Relaxed structures: In0.25Ga0.75As0.75Sb0.25/Al0.75Ga0.25As0.375Sb0.625 on InP(001)

Each layer is strained to the substrate's lattice, and an alloy is one quasirandom cell.

A superlattice of the two layers (Al17As28Ga27In4Sb20), relaxed in r2SCAN:
96
Lattice="8.3226 0 0 0 8.3226 0 0 0 35.7169" pbc="T T T"
Ga 8.317 4.168 0.621
Ga 8.261 8.317 0.617
Ga 4.146 4.175 0.733
Ga 4.238 8.31 0.664
As 6.247 4.172 2.045
As 2.06 4.176 2.095
Sb 2.107 8.305 2.136
As 6.226 8.309 2.089
Ga 6.177 2.112 3.437
Ga 6.182 6.204 3.493
Ga 2.154 2.185 3.554
Ga 2.146 6.134 3.619
As 4.199 2.201 4.932
Sb 8.289 2.057 4.982
As 4.2 6.102 5.007
Sb 8.285 6.282 5.081
In 4.237 0.023 6.429
Ga 4.197 4.108 6.54
Ga 8.21 0.055 6.628
In 0.002 4.122 6.779
Sb 2.022 0.079 8.11
As 6.272 0.102 8.114
As 2.24 4.062 8.133
As 6.104 4.063 8.121
Ga 6.22 2.104 9.598
In 6.227 6.229 9.591
Ga 2.112 2.154 9.695
In 2.101 6.152 9.715
As 4.201 2.094 11.058
As 8.29 2.135 11.054
As 4.209 6.225 11.23
As 8.281 6.198 11.231
Ga 4.254 0.038 12.451
Ga 8.22 0.041 12.479
Ga 4.192 4.122 12.534
Ga 8.291 4.125 12.603
Sb 2.108 0.025 13.914
As 6.201 0.026 13.948
As 2.127 4.134 13.939
As 6.196 4.134 13.984
Ga 6.139 6.237 15.342
Ga 6.137 2.083 15.385
Ga 2.191 2.16 15.418
Ga 2.189 6.16 15.368
Sb 0.003 2.082 16.849
Sb 0.006 6.239 16.818
As 4.162 2.084 16.9
As 4.159 6.239 16.866
Ga 4.107 4.167 18.284
Al 4.153 8.317 18.314
Ga 0.058 4.166 18.372
Al 0.012 8.316 18.425
As 2.081 4.166 19.761
As 2.091 8.318 19.757
As 6.241 8.314 19.757
Sb 6.24 4.168 19.854
Ga 2.032 2.079 21.158
Al 2.012 6.248 21.154
Al 6.339 1.941 21.273
Al 6.334 6.38 21.293
As 0.053 2.039 22.683
Sb 4.139 2.034 22.732
As 0.055 6.284 22.692
Sb 4.126 6.288 22.736
Al 0.022 4.158 24.04
Al 0.112 0.004 24.162
Al 4.163 4.161 24.254
Al 4.029 0.001 24.382
As 2.017 0.005 25.764
Sb 6.282 0.001 25.761
Sb 2.035 4.157 25.77
Sb 6.307 4.165 25.752
Ga 2.053 1.973 27.265
Al 2.057 6.366 27.253
Al 6.251 2.087 27.367
Al 6.256 6.241 27.38
Sb 0.036 2.036 28.918
Sb 4.109 2.041 28.92
Sb 0.044 6.292 28.93
Sb 4.11 6.286 28.931
Ga 0.128 4.158 30.417
Ga 4.015 4.159 30.48
Al 0.003 0.007 30.59
Al 4.147 0.005 30.628
Sb 6.274 4.158 31.876
As 2.04 0.005 31.999
As 6.271 0.005 31.986
As 2.025 4.16 31.981
Al 6.359 2.018 33.418
Ga 1.975 2.081 33.402
Al 1.958 6.247 33.378
Al 6.361 6.306 33.411
Sb 4.158 6.227 34.845
Sb 4.161 2.095 34.874
As 8.319 2.074 34.917
As 8.322 6.249 34.904
